Relaxed surfaces of ZrMoN (P4/nmm)

Miller indices refer to the conventional cell with roughly a = 3.2 Å, c = 7.8 Å. A slab's termination, or an adsorbate's site, needn't be the most stable one. Unless it was free, the lattice is the bulk crystal's, which may come from another functional.

A (001) slab with CO added as an adsorbate (CMo8N8OZr8), relaxed in RPBE with the first 12 atoms held:
26
Lattice="6.4813 0 0 0 6.4813 0 0 0 20.7289" pbc="T T F"
N 0.81 0.81 6.224
N 4.051 0.81 6.224
N 0.81 4.051 6.224
N 4.051 4.051 6.224
Zr 2.431 2.431 6.483
Zr 5.671 2.431 6.483
Zr 2.431 5.671 6.483
Zr 5.671 5.671 6.483
Mo 0.81 0.81 8.451
Mo 4.051 0.81 8.451
Mo 0.81 4.051 8.451
Mo 4.051 4.051 8.451
Mo 2.424 2.424 9.775
Mo 5.678 2.424 9.776
Mo 2.425 5.677 9.776
Mo 5.677 5.677 9.776
Zr 4.05 0.81 11.742
Zr 0.811 4.05 11.742
Zr 0.809 0.809 11.826
Zr 4.051 4.048 11.751
N 2.448 2.447 11.981
N 5.653 2.448 11.982
N 2.45 5.651 11.981
N 5.651 5.651 11.981
C 0.842 0.801 14.18
O 0.874 0.792 15.333

A (001) slab with CO added as an adsorbate (CMo8N8OZr8), relaxed in RPBE with the first 12 atoms held:
26
Lattice="6.4813 0 0 0 6.4813 0 0 0 20.7289" pbc="T T F"
N 0.81 0.81 6.224
N 4.051 0.81 6.224
N 0.81 4.051 6.224
N 4.051 4.051 6.224
Zr 2.431 2.431 6.483
Zr 5.671 2.431 6.483
Zr 2.431 5.671 6.483
Zr 5.671 5.671 6.483
Mo 0.81 0.81 8.451
Mo 4.051 0.81 8.451
Mo 0.81 4.051 8.451
Mo 4.051 4.051 8.451
Mo 2.43 2.431 9.779
Mo 5.671 2.431 9.778
Mo 2.43 5.671 9.779
Mo 5.671 5.671 9.777
Zr 0.81 0.81 11.746
Zr 4.051 0.81 11.744
Zr 0.81 4.051 11.746
Zr 4.051 4.051 11.744
N 2.43 2.431 12.008
N 5.671 2.431 12.005
N 2.431 5.671 12.007
N 5.671 5.671 12.002
C 1.611 5.671 16.048
O 2.621 5.671 16.576
